Relaxed structures: YOI on CdPSe3

In the stack, the two sheets are strained by up to about 3% to share a cell.

The stack (Cd12I30O30P12Se36Y30), relaxed in r2SCAN+rVV10:
150
Lattice="11.5313 0 0 0 19.5844 0 0 0 27.241" pbc="T T F"
Se 7.652 2.097 7.011
Se 0.111 2.19 7.015
Se 3.767 2.252 7.013
Se 1.887 5.358 7.012
Se 5.877 5.457 7.019
Se 9.531 5.517 7.015
Se 7.653 8.622 7.011
Se 0.112 8.715 7.016
Se 3.766 8.778 7.015
Se 1.886 11.884 7.004
Se 5.877 11.984 7.016
Se 9.53 12.044 7.01
Se 0.112 15.243 7.009
Se 7.652 15.151 7.004
Se 3.768 15.307 7.008
Se 1.886 18.414 7.006
Se 5.876 18.516 7.013
Se 9.531 18.576 7.008
P 7.688 0 7.643
P 1.922 3.262 7.646
P 7.688 6.527 7.649
P 1.922 9.791 7.643
P 7.688 13.058 7.642
P 1.922 16.317 7.636
Cd 3.84 -0.001 8.718
Cd 9.606 3.262 8.721
Cd 3.839 6.528 8.723
Cd 9.605 9.792 8.718
Cd 3.839 13.058 8.716
Cd 9.608 16.316 8.711
Cd 0.003 0.001 8.828
Cd 5.769 3.264 8.832
Cd 0.004 6.53 8.834
Cd 5.77 9.793 8.83
Cd 0.003 13.06 8.827
Cd 5.767 16.319 8.825
P 7.688 0 9.898
P 1.921 3.261 9.902
P 7.688 6.529 9.907
P 1.92 9.796 9.897
P 7.689 13.062 9.895
P 1.92 16.317 9.886
Se 5.846 1.007 10.549
Se 9.502 1.062 10.542
Se 1.962 1.165 10.541
Se 0.076 4.275 10.534
Se 3.727 4.337 10.539
Se 7.721 4.428 10.541
Se 5.846 7.543 10.548
Se 9.5 7.601 10.545
Se 0.073 10.817 10.513
Se 3.726 10.879 10.521
Se 7.721 10.969 10.537
Se 5.847 14.071 10.538
Se 9.505 14.129 10.53
Se 1.963 14.228 10.537
Se 0.072 17.326 10.508
Se 3.726 17.391 10.517
Se 7.719 17.481 10.509
Se 1.959 7.706 10.557
I 0.305 2.13 14.227
I 4.152 2.13 14.224
I 7.993 2.134 14.228
I 0.31 6.049 14.226
I 4.155 6.048 14.228
I 7.997 6.05 14.235
I 0.315 9.952 14.249
I 4.161 9.952 14.245
I 8.002 9.951 14.243
I 0.301 13.877 14.225
I 4.148 13.879 14.225
I 7.989 13.875 14.234
I 0.317 17.804 14.256
I 4.165 17.804 14.254
I 8.006 17.802 14.26
Y 2.232 0.172 16.144
Y 6.075 0.172 16.144
Y 9.919 0.172 16.144
Y 2.232 4.088 16.139
Y 6.076 4.087 16.139
Y 9.92 4.087 16.139
Y 2.232 8.003 16.143
Y 6.076 8.003 16.142
Y 9.919 8.003 16.143
Y 2.232 11.92 16.142
Y 6.076 11.92 16.142
Y 9.919 11.92 16.143
Y 2.232 15.837 16.144
Y 6.076 15.837 16.144
Y 9.919 15.837 16.145
O 2.232 2.13 17.234
O 6.075 2.13 17.235
O 9.919 2.13 17.235
O 2.232 6.044 17.234
O 6.075 6.044 17.235
O 9.92 6.044 17.234
O 2.232 9.963 17.236
O 6.075 9.963 17.236
O 9.919 9.963 17.236
O 2.232 13.879 17.234
O 6.075 13.879 17.235
O 9.92 13.879 17.235
O 2.232 17.796 17.237
O 6.075 17.796 17.238
O 9.92 17.796 17.238
O 0.309 0.172 17.26
O 4.153 0.172 17.26
O 7.997 0.172 17.26
O 0.311 4.087 17.255
O 4.154 4.087 17.255
O 7.998 4.087 17.256
O 0.31 8.002 17.26
O 4.153 8.002 17.26
O 7.997 8.003 17.261
O 0.31 11.921 17.258
O 4.153 11.921 17.258
O 7.997 11.921 17.258
O 0.31 15.835 17.259
O 4.153 15.835 17.258
O 7.997 15.835 17.26
Y 0.31 2.13 18.351
Y 4.154 2.13 18.351
Y 7.997 2.13 18.351
Y 0.31 6.045 18.351
Y 4.154 6.045 18.351
Y 7.998 6.045 18.351
Y 0.31 9.961 18.351
Y 4.154 9.961 18.351
Y 7.997 9.961 18.352
Y 0.31 13.878 18.352
Y 4.154 13.878 18.352
Y 7.998 13.878 18.352
Y 0.31 17.796 18.352
Y 4.154 17.796 18.352
Y 7.998 17.796 18.352
I 2.232 0.17 20.259
I 6.076 0.17 20.259
I 9.919 0.17 20.259
I 2.232 4.087 20.258
I 6.076 4.087 20.259
I 9.92 4.087 20.259
I 2.232 8.003 20.259
I 6.075 8.003 20.259
I 9.919 8.003 20.259
I 2.232 11.921 20.259
I 6.076 11.921 20.259
I 9.92 11.921 20.259
I 2.232 15.838 20.259
I 6.076 15.838 20.259
I 9.92 15.838 20.259
